Relaxed surfaces of ZnGaGeInAs4 (I-4)

Miller indices refer to the conventional cell with roughly a = 5.8 Å, c = 11.5 Å. A slab's termination, or an adsorbate's site, needn't be the most stable one. Unless it was free, the lattice is the bulk crystal's, which may come from another functional.

A (102) slab (24 As, 6 Ga, 6 Ge, 6 In and 6 Zn atoms), relaxed in r2SCAN with the first 16 atoms held:
48
Lattice="5.7982 0 0 0 16.2589 0 0 0 24.7243" pbc="T T F"
As 1.533 16.234 11.234
Ge 2.899 1.997 11.348
Zn 2.899 6.062 11.348
In 2.899 10.126 11.348
As 1.363 12.269 11.342
Ga 2.899 14.191 11.348
As 1.367 7.98 11.356
As 1.537 4.022 11.458
As 4.432 6.037 13.266
As 4.262 2.072 13.374
Ga 0 3.994 13.38
Ge 0 8.059 13.38
Zn 0 12.123 13.38
As 4.266 14.042 13.388
In 0 16.188 13.38
As 4.436 10.083 13.49
As 1.215 0.187 6.943
As 1.469 4.145 7.02
As 1.14 12.114 7.109
As 1.337 8.075 7.176
Ga 2.487 2.034 7.74
Zn 2.478 10.176 7.73
In 2.477 14.292 7.678
Ge 2.54 6.139 7.811
As 4.417 10.178 9.184
Zn 0.128 16.228 9.17
As 4.309 1.872 9.338
In 0.004 4.036 9.282
Ga 0.034 8.185 9.279
Ge 0.022 12.187 9.257
As 4.332 6.215 9.354
As 4.466 14.232 9.414
As 1.571 12.07 15.294
As 1.405 3.843 15.394
As 1.373 8.145 15.421
Ge 2.895 14.108 15.437
Zn 2.958 1.937 15.486
In 2.929 6.02 15.473
Ga 2.992 10.032 15.524
As 1.57 16.169 15.509
Ga 5.426 16.186 16.928
Ge 5.395 3.935 16.961
Zn 5.34 7.975 17.032
In 5.414 11.978 17.033
As 4.28 1.949 17.624
As 4.111 14.232 17.562
As 4.044 9.899 17.726
As 4.308 5.872 17.764

A (100) slab (16 As, 4 Ga, 4 Ge, 4 In and 4 Zn atoms), relaxed in r2SCAN:
32
Lattice="5.7982 0 0 0 11.3962 0 0 0 25.7704" pbc="T T F"
As 2.015 7.642 7.145
As 3.862 9.363 7.206
In 4.939 3.75 8.28
Ge 0.079 8.468 8.542
Zn 2.715 6.016 8.817
Ga 3.104 10.898 8.947
As 4.3 1.394 9.899
As 1.483 4.215 9.916
As 4.619 6.93 9.986
As 1.18 10.036 10.054
Ge 2.869 2.768 11.36
In 2.927 8.472 11.408
Zn 5.643 0.082 11.488
Ga 0.141 5.545 11.487
As 1.479 1.316 12.778
As 4.284 4.263 12.767
As 1.42 7.014 12.993
As 4.413 9.961 13.003
Zn 3.054 5.78 14.283
Ga 2.758 11.243 14.283
In 5.77 2.774 14.362
Ge 0.03 8.466 14.411
As 1.72 4.338 15.716
As 4.079 1.232 15.785
As 4.397 7.092 15.871
As 1.416 9.913 15.855
Ga 5.594 5.2 16.823
Zn 0.184 0.318 16.953
Ge 2.82 2.77 17.229
In 3.758 9.448 17.49
As 0.884 1.944 18.626
As 4.835 3.665 18.565

A (102) slab (48 As, 12 Ga, 12 Ge, 12 In and 12 Zn atoms), relaxed in r2SCAN with the first 46 atoms held:
96
Lattice="5.7982 0 0 0 32.5178 0 0 0 26.5323" pbc="T T F"
Ge 0 3.923 11.124
Zn 0 7.988 11.124
As 4.266 9.907 11.132
In 0 12.053 11.124
As 4.262 14.196 11.118
Ga 0 16.117 11.124
Ge 0 20.182 11.124
Zn 0 24.247 11.124
As 4.266 26.166 11.132
In 0 28.311 11.124
As 4.262 30.455 11.118
Ga 0 32.376 11.124
As 4.436 5.948 11.234
As 4.436 22.207 11.234
As 1.533 7.963 13.042
As 1.533 24.222 13.042
As 1.363 3.999 13.15
As 1.363 20.257 13.15
In 2.899 1.855 13.156
Ga 2.899 5.92 13.156
Ge 2.899 9.985 13.156
Zn 2.899 14.05 13.156
As 1.367 15.968 13.164
In 2.899 18.114 13.156
Ga 2.899 22.179 13.156
Ge 2.899 26.244 13.156
Zn 2.899 30.308 13.156
As 1.367 32.227 13.164
As 1.537 12.01 13.266
As 1.537 28.268 13.266
As 4.432 14.025 15.074
As 4.432 30.284 15.074
Zn 0 3.852 15.188
As 4.266 5.771 15.196
In 0 7.917 15.188
As 4.262 10.06 15.182
Ga 0 11.982 15.188
Ge 0 16.047 15.188
Zn 0 20.111 15.188
As 4.266 22.03 15.196
In 0 24.176 15.188
As 4.262 26.319 15.182
Ga 0 28.241 15.188
Ge 0 32.305 15.188
As 4.436 1.812 15.298
As 4.436 18.071 15.298
As 4.278 8.21 7.822
As 0.814 8.185 8.848
As 1.491 12.022 8.796
As 1.403 28.4 8.823
As 1.117 24.432 8.856
As 1.175 3.949 8.956
As 1.281 16.046 9.016
As 1.115 20.083 8.974
As 1.293 32.375 8.998
In 2.721 6.18 9.106
Ga 2.759 9.848 9.109
Zn 2.459 1.981 9.542
Ge 2.479 14.052 9.535
In 2.413 22.287 9.517
Zn 2.447 18.127 9.585
Ga 2.413 26.294 9.557
Ge 2.471 30.42 9.57
As 4.42 1.892 10.986
As 4.417 18.154 11.019
As 1.567 3.795 17.11
As 1.561 20.055 17.121
As 1.558 15.981 17.18
Ge 2.886 22.114 17.237
As 1.404 28.098 17.205
As 1.372 32.396 17.232
Ga 2.996 1.767 17.331
Ge 2.902 5.829 17.251
As 1.545 7.878 17.335
Zn 2.937 9.897 17.286
As 1.201 11.712 17.303
In 3.027 13.62 17.29
Ga 3 18.016 17.306
As 1.559 24.172 17.323
Zn 2.962 26.2 17.294
In 2.932 30.28 17.277
Zn 5.704 16.741 18.64
Ge 4.996 11.992 18.652
Ga 5.421 24.236 18.742
Ga 5.402 7.918 18.767
Ge 5.398 28.223 18.771
Zn 5.345 32.247 18.841
In 5.42 3.718 18.853
In 5.406 20.114 18.855
As 4.095 5.953 19.394
As 4.072 22.297 19.385
As 4.271 26.237 19.439
As 4.04 1.636 19.538
As 4.175 9.904 19.468
As 4.017 18.005 19.576
As 4.304 30.142 19.578

A (110) slab (12 As, 3 Ga, 3 Ge, 3 In and 3 Zn atoms), relaxed in r2SCAN with the first 8 atoms held:
24
Lattice="7.0198 0 0 -2.2307 6.656 0 0 0 24.7129" pbc="T T F"
Ge 3.51 0 11.273
As 3.421 2.441 11.27
In -1.115 3.328 11.273
As -1.064 5.965 11.276
As 2.497 5.783 13.203
Zn 0 0 13.323
Ga 2.395 3.328 13.323
As 0.099 2.451 13.443
As 3.468 2.749 6.872
As -1.346 5.815 6.998
In 3.22 0.25 7.597
Ge 5.581 3.493 7.609
As 0.143 2.46 9.053
Zn 2.484 3.295 9.156
Ga -2.217 6.648 9.206
As 2.515 5.754 9.344
As 3.569 2.608 15.341
As -1.153 5.774 15.337
Ge -1.115 3.332 15.423
In 1.342 6.626 15.509
Ga 6.622 0.178 16.968
Zn 2.098 3.644 16.989
As -0.072 2.561 17.452
As 2.367 5.896 17.81

A (211) slab (20 As, 5 Ga, 5 Ge, 5 In and 5 Zn atoms), relaxed in r2SCAN with the first 14 atoms held:
40
Lattice="7.0198 0 0 -0.1639 10.793 0 0 0 26.572" pbc="T T F"
As 5.652 3.119 11.302
Ga 6.856 9.236 11.595
As 4.56 10.093 11.817
Ge 5.741 5.378 12.227
As 3.398 6.019 12.487
Zn 4.625 1.521 12.859
As 2.333 2.283 13.302
In 3.346 8.457 13.491
As 0.863 9.276 13.83
Ga 2.231 4.6 14.123
As -0.065 5.457 14.345
Ge 1.115 0.742 14.755
As 5.792 1.383 15.015
Zn 6.856 7.678 15.387
As 5.697 4.431 7.347
Ge 0.567 3.094 7.885
As 4.471 0.744 7.954
Zn 6.812 0.697 8.334
As 3.139 7.849 8.489
In 5.389 6.622 8.748
Ga 4.518 2.954 9.024
As 2.298 4.028 9.28
Ge 3.474 9.974 9.621
As 1.1 10.616 10.007
Zn 2.337 6.309 10.244
As -0.011 6.921 10.791
In 1.128 2.305 10.98
As 4.589 8.473 15.703
In 5.844 3.796 16.117
As 3.352 4.682 16.362
Ga 4.484 10.671 16.727
As 2.321 0.938 16.927
Ge 3.511 6.977 17.227
As 1.182 7.586 17.496
Zn 1.78 3.33 17.593
In 0.555 10.021 18.103
As 6.702 3.753 18.642
Ga 6.643 6.141 18.591
As 5.181 9.998 19.084
As 4.724 7.523 19.321
